Relaxed surfaces of Sc4Ir7Ge6 (Im-3m)

Miller indices refer to the conventional cell with roughly a = 8.1 Å. A slab's termination, or an adsorbate's site, needn't be the most stable one. Unless it was free, the lattice is the bulk crystal's, which may come from another functional.

A (111) slab (30 Ge, 35 Ir and 20 Sc atoms), relaxed in r2SCAN with the first 31 atoms held:
85
Lattice="11.521 0 0 5.7605 9.9775 0 0 0 25.779" pbc="T T F"
Sc 0 0 10.978
Ir 2.88 0 10.978
Sc 5.761 0 10.978
Ir 8.641 0 10.978
Ir 1.44 2.494 10.978
Ir 10.081 2.494 10.978
Sc 2.88 4.989 10.978
Sc 8.641 4.989 10.978
Ir 4.32 7.483 10.978
Ir 7.201 7.483 10.978
Ge 3.957 2.285 11.274
Ge 7.564 2.285 11.274
Ge 5.761 5.408 11.274
Ir 11.521 6.652 12.153
Ge 1.803 1.041 13.033
Ge 9.718 1.041 13.033
Ge 5.761 7.896 13.033
Ir 4.32 0.831 13.329
Ir 7.201 0.831 13.329
Ir 2.88 3.326 13.329
Sc 5.761 3.326 13.329
Ir 8.641 3.326 13.329
Sc 11.521 3.326 13.329
Ir 4.32 5.82 13.329
Ir 7.201 5.82 13.329
Sc 8.641 8.315 13.329
Sc 14.401 8.315 13.329
Ge 9.718 5.611 13.626
Ge 13.324 5.611 13.626
Ge 11.521 8.734 13.626
Ir 0 0 14.505
Ir 0 0 8.021
Ge 5.761 1.173 8.249
Ge 3.896 4.402 8.249
Ge 7.625 4.402 8.249
Sc 11.521 6.652 8.598
Ir 9.996 4.209 8.724
Ir 13.046 4.209 8.724
Ir 8.643 6.552 8.724
Ir 14.399 6.552 8.724
Ir 10.168 9.194 8.724
Ir 12.874 9.194 8.724
Sc 2.956 1.707 8.783
Sc 8.565 1.707 8.783
Ge 11.521 2.227 8.812
Sc 5.761 6.564 8.783
Ge 7.689 8.864 8.812
Ge 15.353 8.864 8.812
Ir 5.761 3.326 9.724
Ge 11.521 4.576 10.683
Ge 9.723 7.69 10.683
Ge 13.319 7.69 10.683
Ge 5.761 1.272 15.351
Ge 3.982 4.353 15.351
Ge 7.539 4.353 15.351
Sc 2.89 1.669 15.706
Sc 8.631 1.669 15.706
Ir 10.098 4.172 15.686
Ir 12.944 4.172 15.686
Sc 5.761 6.64 15.706
Ir 8.662 6.659 15.686
Ir 14.38 6.659 15.686
Ir 10.085 9.123 15.686
Ir 12.957 9.123 15.686
Sc 11.521 6.652 15.796
Ge 11.521 2.088 15.976
Ge 7.568 8.934 15.976
Ge 15.474 8.934 15.976
Ir 5.761 3.326 16.917
Sc 5.761 0.102 17.848
Sc 2.969 4.938 17.848
Sc 8.552 4.938 17.848
Ir 2.883 0.091 17.941
Ir 8.638 0.091 17.941
Ir 1.52 2.452 17.941
Ir 10.001 2.452 17.941
Ge 11.521 4.449 17.866
Ir 4.397 7.435 17.941
Ir 7.124 7.435 17.941
Ge 9.613 7.753 17.866
Ge 13.429 7.753 17.866
Sc 0 0 18.027
Ge 3.893 2.247 18.418
Ge 7.628 2.247 18.418
Ge 5.761 5.483 18.418

A (211) slab (24 Ge, 28 Ir and 16 Sc atoms), relaxed in r2SCAN:
68
Lattice="7.0551 0 0 0 11.521 0 0 0 28.2033" pbc="T T F"
Sc 3.498 3.078 7.711
Ge 3.927 5.857 7.786
Ge 6.153 1.868 8.011
Ge 6.058 9.603 8.108
Ir 5.902 4.254 8.45
Ir 5.93 7.21 8.495
Ir 1.118 2.84 9.017
Sc 1.213 5.768 8.978
Ir 1.036 8.7 9.154
Sc 0.928 11.475 9.176
Ir 4.898 0.02 9.268
Ir 3.488 7.175 9.917
Ge 3.237 9.702 9.945
Ir 3.504 4.321 9.953
Ge 3.186 1.719 10.091
Ge 5.586 5.727 10.411
Sc 5.801 2.808 10.768
Sc 5.867 8.644 10.806
Ge 6.196 11.508 11.295
Ge 1.454 3.955 11.372
Ge 1.487 7.559 11.396
Ir 1.174 1.455 11.579
Ir 1.223 10.083 11.597
Ir 3.52 2.878 12.403
Sc 3.5 5.791 12.425
Ir 3.523 8.653 12.408
Sc 3.526 11.488 12.374
Ir 0.002 5.766 12.47
Ir 5.883 1.453 13.295
Ir 5.888 10.071 13.299
Ge 5.573 3.965 13.492
Ge 5.587 7.559 13.512
Ge 0.897 0.007 13.668
Sc 1.163 2.899 14.092
Sc 1.189 8.659 14.111
Ge 1.455 5.768 14.536
Ge 3.819 1.799 14.691
Ge 3.834 9.726 14.711
Ir 3.519 4.311 14.905
Ir 3.524 7.214 14.908
Ir 2.35 0.005 15.733
Sc 5.906 0.031 15.778
Ir 5.884 2.892 15.796
Sc 5.881 5.727 15.829
Ir 5.887 8.639 15.801
Ir 1.129 4.323 16.607
Ir 1.178 7.215 16.624
Ge 0.865 1.798 16.807
Ge 0.898 9.716 16.832
Ge 3.211 5.748 16.908
Sc 3.54 2.884 17.397
Sc 3.606 8.568 17.435
Ge 3.821 11.487 17.792
Ge 6.221 7.48 18.112
Ir 5.919 1.414 18.287
Ge 6.17 3.941 18.258
Ir 5.903 10.081 18.251
Ir 4.509 5.78 18.936
Ir 1.316 2.939 19.05
Sc 1.423 5.715 19.027
Sc 1.139 0.007 19.225
Ir 1.233 8.6 19.186
Ir 3.477 1.449 19.708
Ir 3.505 10.015 19.753
Ge 3.349 3.843 20.095
Ge 3.254 7.629 20.193
Ge 5.48 0.097 20.417
Sc 5.909 8.838 20.492

A (110) slab (12 Ge, 14 Ir and 8 Sc atoms), relaxed in r2SCAN with the first 15 atoms held:
34
Lattice="7.0551 0 0 -2.3517 6.6517 0 0 0 24.9809" pbc="T T F"
Ir 3.528 0 10.33
Sc 1.176 1.663 10.33
Ir -1.176 3.326 10.33
Sc 3.528 4.989 10.33
Ge 5.583 1.041 11.407
Ge -0.88 5.611 11.407
Ir 3.528 2.494 11.77
Ir 1.176 4.157 11.77
Ir 0 0 13.211
Sc 3.528 0 13.211
Ge 1.472 2.082 13.211
Sc -1.176 3.326 13.211
Ge 3.231 4.57 13.211
Ir 3.528 2.494 14.651
Ir 1.176 4.157 14.651
Ge 0.935 1.323 7.464
Ge 3.768 5.329 7.464
Sc 3.528 0 7.634
Sc -1.176 3.326 7.634
Ir 2.352 3.326 7.733
Ir 5.883 0.829 8.77
Ir -1.18 5.823 8.77
Ge 3.846 2.269 9.28
Ge 0.857 4.383 9.28
Ge 5.587 1.038 14.948
Ge -0.884 5.614 14.948
Ir 3.528 0 16.103
Ir -1.176 3.326 16.103
Sc 1.247 1.764 16.189
Sc 3.456 4.888 16.189
Ir 6.041 0.717 17.274
Ge 3.929 2.211 17.257
Ge 0.775 4.441 17.257
Ir -1.337 5.934 17.274

A (100) slab (18 Ge, 21 Ir and 12 Sc atoms), relaxed in r2SCAN with the first 24 atoms held:
51
Lattice="8.1466 0 0 0 8.1466 0 0 0 26.6066" pbc="T T F"
Ge 0 0 11.01
Ir 4.073 0 11.523
Sc 2.037 2.037 11.523
Sc 6.11 2.037 11.523
Ir 0 4.073 11.523
Sc 2.037 6.11 11.523
Sc 6.11 6.11 11.523
Ge 4.073 4.073 12.037
Ir 0 0 13.56
Ge 2.55 0 13.56
Ge 5.597 0 13.56
Ir 4.073 2.037 13.56
Ge 0 2.55 13.56
Ir 2.037 4.073 13.56
Ir 6.11 4.073 13.56
Ge 0 5.597 13.56
Ir 4.073 6.11 13.56
Ge 4.073 4.073 15.083
Ir 4.073 0 15.597
Sc 2.037 2.037 15.597
Sc 6.11 2.037 15.597
Ir 0 4.073 15.597
Sc 2.037 6.11 15.597
Sc 6.11 6.11 15.597
Ir 4.073 0 7.487
Sc 1.977 1.977 7.538
Sc 6.17 1.977 7.538
Ir 0 4.073 7.487
Sc 1.977 6.17 7.538
Sc 6.17 6.17 7.538
Ge 0 0 7.86
Ir 2.018 0 9.495
Ir 6.129 0 9.495
Ge 4.073 1.538 9.476
Ir 0 2.018 9.495
Ge 1.538 4.073 9.476
Ge 6.609 4.073 9.476
Ir 0 6.129 9.495
Ge 4.073 6.609 9.476
Ir 4.073 4.073 9.567
Ge 0 0 16.13
Ir 4.073 4.073 17.414
Ir 2.093 0 17.585
Ir 6.054 0 17.585
Ir 0 2.093 17.585
Ir 0 6.054 17.585
Ge 4.073 1.528 17.677
Ge 1.528 4.073 17.677
Ge 6.619 4.073 17.677
Ge 4.073 6.619 17.677
Ge 0 0 18.913
